Relaxed structures from a DFT study of these cases:
- bulk wurtzite AlN; stress-free
- bulk cubic perovskite SrIrO3; stress-free
- a shorted capacitor of wurtzite AlN (0001) between IrO2-ended SrIrO3(001) electrodes; 8 cation planes thick, cubic perovskite SrIrO3 strained to fit the film, single domain

They can include metastable forms, forms that only their symmetry keeps from distorting, and reference structures, such as a clean host or a free molecule. Many lattices were held, and may come from another functional. Learned potentials proposed many of the starting structures, and made any amorphous part.

A periodic stack of film and electrode (72 Al, 20 Ir, 72 N, 55 O and 15 Sr atoms), relaxed in r2SCAN+rVV10 with its third lattice vector free:
234
Lattice="0 5.3705 0 -13.953 2.6853 0 5.3092 -1.4599 35.0798" pbc="T T T"
Al -10.728 2.691 0.031
Al -9.25 5.341 0.027
Al -4.544 2.667 0.053
Al -3.019 5.303 0.26
N 0.117 0.033 1.793
N -7.635 2.677 1.842
N -1.439 2.7 1.816
N -6.122 5.377 1.809
N -10.756 2.697 1.91
N -4.574 2.679 1.935
N -12.318 5.387 1.856
N -9.212 5.373 1.905
N -3.014 5.355 2.072
Al -1.422 0.942 2.436
Al 0.069 3.603 2.405
Al -4.589 0.892 2.506
Al -2.971 3.528 2.491
Al -12.316 3.601 2.453
Al -9.191 3.576 2.462
Al -6.113 3.593 2.462
Al -10.773 6.272 2.47
Al -7.654 6.27 2.457
N 0.1 3.603 4.331
N -4.582 0.898 4.391
N -1.432 0.909 4.354
N -12.307 3.595 4.351
N -9.199 3.582 4.359
N -6.118 3.597 4.362
N -3.002 3.561 4.389
N -10.76 6.271 4.363
N -7.656 6.273 4.356
Al 0.1 0.009 4.939
Al -10.76 2.695 4.936
Al -1.437 2.692 4.939
Al -12.317 5.385 4.934
Al -9.21 5.375 4.94
Al -2.995 5.375 4.908
Al -7.658 2.689 4.952
Al -4.563 2.693 4.95
Al -6.119 5.375 4.97
N 0.101 0.006 6.84
N -10.759 2.694 6.84
N -7.662 2.689 6.849
N -4.564 2.695 6.847
N -1.445 2.695 6.842
N -12.308 5.379 6.837
N -9.211 5.377 6.842
N -3.002 5.382 6.824
N -6.117 5.375 6.86
Al -4.553 0.9 7.413
Al -1.453 0.902 7.413
Al -12.309 3.591 7.424
Al -9.213 3.589 7.429
Al -6.111 3.583 7.433
Al -3.002 3.592 7.405
Al 0.099 3.59 7.427
Al -10.762 6.274 7.425
Al -7.665 6.272 7.437
N -4.557 0.9 9.313
N -1.452 0.902 9.316
N -12.307 3.592 9.325
N -9.214 3.591 9.333
N -6.114 3.584 9.327
N -3.005 3.589 9.31
N 0.101 3.59 9.326
N -10.761 6.275 9.332
N -7.666 6.273 9.334
Al 0.097 0.009 9.906
Al -10.765 2.695 9.913
Al -7.664 2.694 9.91
Al -4.555 2.692 9.89
Al -1.454 2.694 9.893
Al -12.31 5.377 9.918
Al -9.215 5.379 9.918
Al -6.107 5.377 9.895
Al -3.004 5.379 9.893
N 0.105 0.007 11.805
N -10.766 2.696 11.817
N -7.667 2.693 11.81
N -4.561 2.693 11.785
N -1.45 2.696 11.788
N 1.646 2.69 11.824
N -9.214 5.38 11.828
N -6.111 5.375 11.79
N -3.004 5.383 11.79
Al -4.561 0.903 12.365
Al -1.447 0.907 12.371
Al 1.641 0.902 12.421
Al -9.217 3.582 12.392
Al -6.107 3.587 12.375
Al -3.005 3.587 12.358
Al 0.091 3.59 12.395
Al -10.768 6.284 12.4
Al -7.647 6.273 12.379
N -3.008 3.589 14.241
N -4.576 0.899 14.254
N -1.439 0.907 14.258
N 1.646 0.903 14.335
N -9.219 3.59 14.306
N -6.115 3.577 14.27
N 0.093 3.586 14.297
N -10.755 6.293 14.314
N -7.646 6.268 14.284
Al -4.548 2.69 14.837
Al -9.2 5.389 14.784
Al -3.004 5.389 14.802
Al 0.078 -0.001 14.907
Al -10.76 2.705 14.938
Al -7.659 2.688 14.862
Al -1.476 2.69 14.858
Al 1.644 2.707 14.897
Al -6.097 5.352 14.878
O -9.174 5.412 16.644
N -4.531 2.685 16.721
N -1.511 2.692 16.75
N -3.012 5.423 16.652
N 0.076 -0.029 16.818
N -7.702 2.666 16.756
N 1.689 2.721 16.792
N -6.116 5.3 16.787
N -10.733 2.723 16.883
Al -4.55 0.892 17.328
Al -3.034 3.671 17.314
Al -1.501 0.893 17.391
Al 1.604 0.926 17.403
Al -6.093 3.473 17.379
Al 0.055 3.519 17.366
Al -9.162 3.619 17.442
Al -7.582 6.274 17.418
Al -10.738 6.282 17.457
O -4.53 0.881 19.105
O 1.323 1.117 19.128
O -10.211 5.953 19.075
O -1.601 0.838 19.172
O -7.536 6.207 19.166
Ir -5.985 2.305 19.596
Ir -0.232 2.447 19.641
Ir -8.869 4.607 19.62
Ir -3.192 4.704 19.58
N 0.857 3.805 20.114
O -7.358 3.53 20.222
O -1.837 3.496 20.246
O -4.613 3.555 20.199
Ir 2.041 -0.298 20.382
O -10.249 3.469 20.378
Sr -5.929 4.854 22.03
Sr -8.586 2.247 22.052
Sr -3.255 2.259 22.056
O 2.905 4.476 22.116
Sr -0.76 4.912 22.072
O -0.652 2.168 22.189
O -8.785 5.033 22.236
O -5.812 2.035 22.29
Sr 2.564 2.104 22.272
O -3.35 4.911 22.314
O 0.849 0.589 23.7
O -7.031 3.806 23.964
Ir 2.425 -0.602 24.109
Ir -0.448 2.129 24.109
O 1.233 3.192 24.082
O -10.041 3.411 24.143
O -7.684 1.208 24.15
O -2.184 1.177 24.164
O -1.46 3.867 24.195
Ir -8.691 4.898 24.199
Ir -5.939 2.145 24.253
Ir -3.227 4.844 24.27
O -4.214 3.12 24.359
O -4.967 5.798 24.404
O -10.19 6.094 24.665
O 2.126 -0.355 26.092
Sr 2.299 2.116 26.131
Sr -8.806 2.135 26.187
O -0.396 2.066 26.233
Sr -0.384 4.869 26.161
O -6.331 2.13 26.291
Sr -3.116 2.093 26.324
O -8.467 4.752 26.274
Sr -6.031 4.825 26.326
O -2.873 4.886 26.291
O -4.594 3.494 27.779
O 3.488 3.199 27.97
O 4.119 0.471 28.116
O -4.594 0.801 28.061
O 0.633 3.877 28.145
Ir 2.382 -0.528 28.157
O 1.407 1.194 28.26
Ir -0.336 2.135 28.267
Ir -5.998 2.206 28.316
Ir -3.159 4.763 28.282
Ir -8.79 4.87 28.276
O -2.058 3.127 28.375
O -1.505 0.508 28.54
O -7.159 3.775 28.564
O -7.562 6.403 28.724
O 2.411 -0.595 30.058
O -0.112 2.175 30.264
Sr -8.994 2.271 30.338
O -5.506 2.309 30.261
O -9.182 4.836 30.264
O -3.482 4.757 30.274
Sr -3.093 1.997 30.37
Sr -0.255 4.801 30.376
Sr -5.888 4.944 30.351
Sr 2.382 2.095 30.488
O -7.448 3.576 31.834
O -1.772 3.417 31.928
O -1.741 0.716 32.098
O 3.75 3.707 32.118
N -7.334 6.302 32.132
O 1.057 0.673 32.185
O -4.487 0.861 32.199
Ir -8.655 5.04 32.306
Ir -0.352 2.115 32.424
Ir -6.061 2.239 32.405
N 0.969 3.367 32.441
Ir -3.197 4.687 32.431
N -4.609 3.502 32.552
O 3.77 1.158 32.729
Ir 2.223 -0.797 32.927
N -2.475 4.776 34.44
N -8.488 4.887 34.414
N -0.757 2.099 34.48
N -6.844 2.201 34.453
N 0.852 -0.572 34.633
N 3.703 -0.631 34.609
Al 3.827 1.235 34.641
O -3.876 2.103 34.79
O 2.251 2.129 34.826
O -5.44 4.842 34.774
Al -8.539 1.299 34.94
Al -0.807 3.921 34.946
Al -2.331 1.201 35.002
Al -6.999 3.963 35.042
